Relaxed structures from a DFT study of the reaction SiH3Cl(g) → SiH2Cl* + H* (dissociative adsorption) at the two atoms of one dimer (bare Si and bare Si) on otherwise H-covered Si(001)-2×1

They can include metastable forms and reference structures, such as a clean host or a free molecule. Learned potentials proposed many of the starting structures, and made any amorphous part.

A slab (ClH49Si113), relaxed in r2SCAN+rVV10 with the first 64 atoms held:
163
Lattice="15.3748 0 0 0 15.3748 0 0 0 27.5" pbc="T T F"
H 1.922 0.789 6
H 5.766 0.789 6
H 9.609 0.789 6
H 13.453 0.789 6
H 1.922 3.055 6
H 5.766 3.055 6
H 9.609 3.055 6
H 13.453 3.055 6
H 1.922 4.633 6
H 5.766 4.633 6
H 9.609 4.633 6
H 13.453 4.633 6
H 1.922 6.899 6
H 5.766 6.899 6
H 9.609 6.899 6
H 13.453 6.899 6
H 1.922 8.476 6
H 5.766 8.476 6
H 9.609 8.476 6
H 13.453 8.476 6
H 1.922 10.742 6
H 5.766 10.742 6
H 9.609 10.742 6
H 13.453 10.742 6
H 1.922 12.32 6
H 5.766 12.32 6
H 9.609 12.32 6
H 13.453 12.32 6
H 1.922 14.586 6
H 5.766 14.586 6
H 9.609 14.586 6
H 13.453 14.586 6
Si 1.922 1.922 6.968
Si 5.766 1.922 6.968
Si 9.609 1.922 6.968
Si 13.453 1.922 6.968
Si 1.922 5.766 6.968
Si 5.766 5.766 6.968
Si 9.609 5.766 6.968
Si 13.453 5.766 6.968
Si 1.922 9.609 6.968
Si 5.766 9.609 6.968
Si 9.609 9.609 6.968
Si 13.453 9.609 6.968
Si 1.922 13.453 6.968
Si 5.766 13.453 6.968
Si 9.609 13.453 6.968
Si 13.453 13.453 6.968
Si 0 1.922 8.327
Si 3.844 1.922 8.327
Si 7.687 1.922 8.327
Si 11.531 1.922 8.327
Si 0 5.766 8.327
Si 3.844 5.766 8.327
Si 7.687 5.766 8.327
Si 11.531 5.766 8.327
Si 0 9.609 8.327
Si 3.844 9.609 8.327
Si 7.687 9.609 8.327
Si 11.531 9.609 8.327
Si 0 13.453 8.327
Si 3.844 13.453 8.327
Si 7.687 13.453 8.327
Si 11.531 13.453 8.327
Si 3.874 0 9.683
Si 7.653 0 9.684
Si 11.562 0 9.685
Si 15.34 0 9.686
Si 3.882 3.845 9.686
Si 7.655 3.844 9.683
Si 11.572 3.842 9.678
Si 15.346 3.844 9.684
Si 3.877 7.687 9.685
Si 7.65 7.687 9.687
Si 11.555 7.687 9.689
Si 15.342 7.687 9.685
Si 3.881 11.53 9.686
Si 7.652 11.533 9.68
Si 11.571 11.533 9.678
Si 15.345 11.531 9.684
Si 9.619 3.835 10.943
Si 9.614 11.545 10.938
Si 1.92 0 10.959
Si 9.607 -0.001 10.958
Si 1.925 3.844 10.959
Si 1.922 7.687 10.96
Si 9.601 7.688 10.97
Si 1.924 11.531 10.958
Si 5.761 -0.001 11.122
Si 13.45 -0.001 11.129
Si 5.771 3.849 11.132
Si 13.456 3.841 11.126
Si 5.763 7.687 11.133
Si 13.447 7.686 11.125
Si 5.77 11.526 11.131
Si 13.455 11.533 11.125
Si 1.92 1.922 12.275
Si 9.604 1.922 12.268
Si 1.923 5.765 12.276
Si 9.578 5.751 12.275
Si 1.923 9.61 12.275
Si 9.576 9.631 12.263
Si 1.92 13.453 12.275
Si 9.605 13.452 12.271
Si 5.761 1.92 12.522
Si 13.451 1.923 12.533
Si 5.777 5.769 12.541
Si 13.461 5.765 12.528
Si 5.777 9.607 12.54
Si 13.46 9.607 12.524
Si 5.762 13.453 12.524
Si 13.45 13.451 12.533
Si 0.109 1.923 13.771
Si 3.733 1.922 13.767
Si 7.79 1.921 13.76
Si 11.413 1.917 13.765
Si 11.43 5.713 13.771
Si 0.114 5.765 13.777
Si 3.739 5.765 13.767
Si 7.801 5.811 13.803
Si 0.112 9.61 13.773
Si 3.738 9.61 13.766
Si 7.803 9.564 13.797
Si 11.422 9.657 13.753
Si 7.791 13.449 13.762
Si 11.414 13.449 13.77
Si 0.109 13.453 13.77
Si 3.733 13.452 13.768
Si 10.454 7.689 14.536
Si 0.718 0 14.989
Si 3.126 0 14.987
Si 8.396 -0.001 14.98
Si 0.722 3.842 14.994
Si 3.13 3.845 14.988
Si 8.363 3.848 14.985
Si 10.767 3.817 15
Si 0.735 7.69 14.986
Si 3.138 7.688 14.985
Si 0.719 11.533 14.992
Si 3.128 11.53 14.988
Si 8.368 11.522 14.986
Si 10.774 11.543 15.001
Si 10.803 15.372 14.986
Si 8.251 7.69 15.192
H 13.432 5.753 16.226
H 0.182 -0.001 16.383
H 3.661 0 16.381
H 7.86 0 16.373
H 11.339 0.001 16.379
H 0.188 3.843 16.389
H 3.666 3.843 16.381
H 7.845 3.824 16.385
H 11.318 3.826 16.387
H 0.222 7.694 16.387
H 3.665 7.688 16.381
H 12.885 8.107 16.441
H 0.182 11.531 16.384
H 3.663 11.532 16.382
H 7.847 11.543 16.385
H 11.331 11.516 16.386
Si 12.844 6.785 17.111
H 11.447 6.438 17.455
Cl 13.942 6.875 18.841

A slab (ClH49Si113), relaxed in r2SCAN+rVV10 with the first 64 atoms held:
163
Lattice="15.3748 0 0 0 15.3748 0 0 0 27.5" pbc="T T F"
H 1.922 0.789 6
H 5.766 0.789 6
H 9.609 0.789 6
H 13.453 0.789 6
H 1.922 3.055 6
H 5.766 3.055 6
H 9.609 3.055 6
H 13.453 3.055 6
H 1.922 4.633 6
H 5.766 4.633 6
H 9.609 4.633 6
H 13.453 4.633 6
H 1.922 6.899 6
H 5.766 6.899 6
H 9.609 6.899 6
H 13.453 6.899 6
H 1.922 8.476 6
H 5.766 8.476 6
H 9.609 8.476 6
H 13.453 8.476 6
H 1.922 10.742 6
H 5.766 10.742 6
H 9.609 10.742 6
H 13.453 10.742 6
H 1.922 12.32 6
H 5.766 12.32 6
H 9.609 12.32 6
H 13.453 12.32 6
H 1.922 14.586 6
H 5.766 14.586 6
H 9.609 14.586 6
H 13.453 14.586 6
Si 1.922 1.922 6.968
Si 5.766 1.922 6.968
Si 9.609 1.922 6.968
Si 13.453 1.922 6.968
Si 1.922 5.766 6.968
Si 5.766 5.766 6.968
Si 9.609 5.766 6.968
Si 13.453 5.766 6.968
Si 1.922 9.609 6.968
Si 5.766 9.609 6.968
Si 9.609 9.609 6.968
Si 13.453 9.609 6.968
Si 1.922 13.453 6.968
Si 5.766 13.453 6.968
Si 9.609 13.453 6.968
Si 13.453 13.453 6.968
Si 0 1.922 8.327
Si 3.844 1.922 8.327
Si 7.687 1.922 8.327
Si 11.531 1.922 8.327
Si 0 5.766 8.327
Si 3.844 5.766 8.327
Si 7.687 5.766 8.327
Si 11.531 5.766 8.327
Si 0 9.609 8.327
Si 3.844 9.609 8.327
Si 7.687 9.609 8.327
Si 11.531 9.609 8.327
Si 0 13.453 8.327
Si 3.844 13.453 8.327
Si 7.687 13.453 8.327
Si 11.531 13.453 8.327
Si 3.879 0 9.686
Si 7.656 0 9.685
Si 11.565 -0.001 9.683
Si 15.344 0 9.682
Si 3.875 3.844 9.686
Si 7.648 3.843 9.682
Si 11.561 3.844 9.683
Si 15.338 3.845 9.687
Si 3.876 7.686 9.685
Si 7.66 7.687 9.686
Si 11.569 7.686 9.684
Si 15.342 7.687 9.684
Si 3.875 11.531 9.684
Si 7.65 11.532 9.68
Si 11.566 11.533 9.68
Si 15.338 11.53 9.685
Si 9.607 11.543 10.943
Si 1.924 0 10.958
Si 9.611 -0.001 10.959
Si 1.92 3.846 10.96
Si 9.601 3.838 10.951
Si 1.922 7.686 10.96
Si 9.616 7.685 10.961
Si 1.92 11.532 10.956
Si 5.769 0 11.13
Si 13.456 -0.001 11.122
Si 5.764 3.844 11.132
Si 13.447 3.848 11.129
Si 5.769 7.684 11.124
Si 13.456 7.687 11.128
Si 5.765 11.531 11.127
Si 13.448 11.527 11.128
Si 1.923 1.923 12.274
Si 9.615 1.921 12.271
Si 1.922 5.766 12.28
Si 9.64 5.758 12.276
Si 1.918 9.611 12.272
Si 9.653 9.622 12.256
Si 1.923 13.453 12.274
Si 9.613 13.452 12.274
Si 5.769 1.923 12.535
Si 13.455 1.92 12.52
Si 5.76 5.77 12.538
Si 13.433 5.769 12.534
Si 5.761 9.602 12.525
Si 13.435 9.607 12.532
Si 5.769 13.451 12.533
Si 13.454 13.453 12.522
Si 7.813 9.64 13.735
Si 0.109 1.922 13.765
Si 3.734 1.923 13.77
Si 7.807 1.921 13.769
Si 11.43 1.925 13.762
Si 7.799 5.729 13.775
Si 0.096 5.763 13.759
Si 3.73 5.768 13.787
Si 11.416 5.833 13.801
Si 11.417 9.54 13.796
Si 0.097 9.613 13.757
Si 3.729 9.609 13.771
Si 7.803 13.449 13.773
Si 11.428 13.447 13.765
Si 0.109 13.453 13.766
Si 3.735 13.454 13.769
Si 8.763 7.69 14.627
Si 0.716 0 14.985
Si 3.124 0.001 14.988
Si 10.825 -0.001 14.981
Si 0.709 3.845 14.985
Si 3.117 3.84 14.995
Si 8.455 3.826 14.998
Si 10.86 3.861 14.975
Si 0.685 7.689 14.974
Si 3.085 7.694 14.984
Si 0.712 11.528 14.984
Si 3.121 11.532 14.987
Si 8.448 11.53 14.986
Si 10.855 11.507 14.975
Si 8.417 15.373 14.989
Si 11.024 7.689 15.253
H 5.869 8.805 16.32
H 0.181 0 16.379
H 3.659 0 16.382
H 7.882 0 16.383
H 11.359 0 16.376
H 0.173 3.842 16.379
H 3.645 3.83 16.391
H 7.919 3.825 16.39
H 11.376 3.836 16.376
H 0.16 7.691 16.372
H 3.566 7.715 16.396
H 0.179 11.528 16.379
H 3.658 11.527 16.382
H 7.891 11.487 16.374
H 11.366 11.529 16.378
H 8.057 7.756 16.454
Si 6.715 7.928 17.152
Cl 5.906 6.066 17.305
H 6.989 8.483 18.493

A slab (ClH49Si113), relaxed in r2SCAN+rVV10 with the first 64 atoms held:
163
Lattice="15.3748 0 0 0 15.3748 0 0 0 27.5" pbc="T T F"
H 1.922 0.789 6
H 5.766 0.789 6
H 9.609 0.789 6
H 13.453 0.789 6
H 1.922 3.055 6
H 5.766 3.055 6
H 9.609 3.055 6
H 13.453 3.055 6
H 1.922 4.633 6
H 5.766 4.633 6
H 9.609 4.633 6
H 13.453 4.633 6
H 1.922 6.899 6
H 5.766 6.899 6
H 9.609 6.899 6
H 13.453 6.899 6
H 1.922 8.476 6
H 5.766 8.476 6
H 9.609 8.476 6
H 13.453 8.476 6
H 1.922 10.742 6
H 5.766 10.742 6
H 9.609 10.742 6
H 13.453 10.742 6
H 1.922 12.32 6
H 5.766 12.32 6
H 9.609 12.32 6
H 13.453 12.32 6
H 1.922 14.586 6
H 5.766 14.586 6
H 9.609 14.586 6
H 13.453 14.586 6
Si 1.922 1.922 6.968
Si 5.766 1.922 6.968
Si 9.609 1.922 6.968
Si 13.453 1.922 6.968
Si 1.922 5.766 6.968
Si 5.766 5.766 6.968
Si 9.609 5.766 6.968
Si 13.453 5.766 6.968
Si 1.922 9.609 6.968
Si 5.766 9.609 6.968
Si 9.609 9.609 6.968
Si 13.453 9.609 6.968
Si 1.922 13.453 6.968
Si 5.766 13.453 6.968
Si 9.609 13.453 6.968
Si 13.453 13.453 6.968
Si 0 1.922 8.327
Si 3.844 1.922 8.327
Si 7.687 1.922 8.327
Si 11.531 1.922 8.327
Si 0 5.766 8.327
Si 3.844 5.766 8.327
Si 7.687 5.766 8.327
Si 11.531 5.766 8.327
Si 0 9.609 8.327
Si 3.844 9.609 8.327
Si 7.687 9.609 8.327
Si 11.531 9.609 8.327
Si 0 13.453 8.327
Si 3.844 13.453 8.327
Si 7.687 13.453 8.327
Si 11.531 13.453 8.327
Si 3.878 0 9.686
Si 7.657 0 9.685
Si 11.565 0 9.684
Si 15.343 0 9.683
Si 3.873 3.843 9.684
Si 7.651 3.842 9.68
Si 11.565 3.843 9.683
Si 15.337 3.845 9.687
Si 3.875 7.687 9.684
Si 7.662 7.687 9.685
Si 11.57 7.687 9.685
Si 15.34 7.687 9.685
Si 3.873 11.531 9.684
Si 7.651 11.533 9.68
Si 11.566 11.532 9.682
Si 15.337 11.529 9.687
Si 9.605 3.836 10.946
Si 9.606 11.54 10.946
Si 1.923 0 10.958
Si 9.611 0.001 10.96
Si 1.919 3.845 10.959
Si 1.921 7.687 10.959
Si 9.616 7.688 10.961
Si 1.919 11.53 10.959
Si 5.769 0 11.128
Si 13.455 0 11.124
Si 5.764 3.841 11.123
Si 13.448 3.852 11.135
Si 5.769 7.687 11.12
Si 13.456 7.687 11.133
Si 5.764 11.534 11.123
Si 13.449 11.522 11.135
Si 1.922 1.922 12.274
Si 9.613 1.923 12.274
Si 1.92 5.766 12.276
Si 9.645 5.755 12.265
Si 1.92 9.608 12.276
Si 9.647 9.62 12.264
Si 1.922 13.452 12.274
Si 9.613 13.452 12.272
Si 5.769 1.923 12.531
Si 13.454 1.922 12.525
Si 5.76 5.767 12.52
Si 13.436 5.772 12.545
Si 5.761 9.608 12.52
Si 13.436 9.602 12.546
Si 5.768 13.452 12.53
Si 13.454 13.452 12.525
Si 7.801 5.728 13.744
Si 7.802 9.644 13.741
Si 0.109 1.922 13.767
Si 3.735 1.922 13.768
Si 7.803 1.925 13.771
Si 11.426 1.927 13.767
Si 0.105 5.768 13.768
Si 3.734 5.765 13.769
Si 11.41 5.832 13.803
Si 11.41 9.539 13.806
Si 0.106 9.606 13.769
Si 3.735 9.609 13.769
Si 11.426 13.448 13.766
Si 0.109 13.452 13.767
Si 3.735 13.453 13.768
Si 7.802 13.452 13.768
Si 8.709 7.686 14.645
Si 0.718 0 14.986
Si 3.126 0 14.987
Si 8.413 0 14.986
Si 10.821 -0.001 14.982
Si 0.717 3.846 14.986
Si 3.125 3.843 14.987
Si 8.441 3.839 14.993
Si 10.847 3.864 14.979
Si 0.721 7.687 14.99
Si 3.129 7.687 14.988
Si 0.717 11.529 14.986
Si 3.126 11.532 14.987
Si 8.438 11.536 14.987
Si 10.846 11.51 14.976
Si 10.982 7.684 15.246
H 0.185 -0.001 16.381
H 3.662 0 16.381
H 11.353 -0.001 16.377
H 0.185 3.842 16.382
H 3.662 3.845 16.381
H 11.361 3.841 16.382
H 7.886 3.866 16.38
H 0.192 7.687 16.387
H 3.672 7.687 16.381
H 0.186 11.532 16.382
H 3.662 11.531 16.381
H 7.88 11.514 16.374
H 11.358 11.539 16.381
H 7.878 15.372 16.381
Cl 7.453 7.697 17
H 9.571 9.595 17.602
Si 8.935 8.456 18.285
H 9.864 7.359 18.596
H 8.165 8.882 19.472
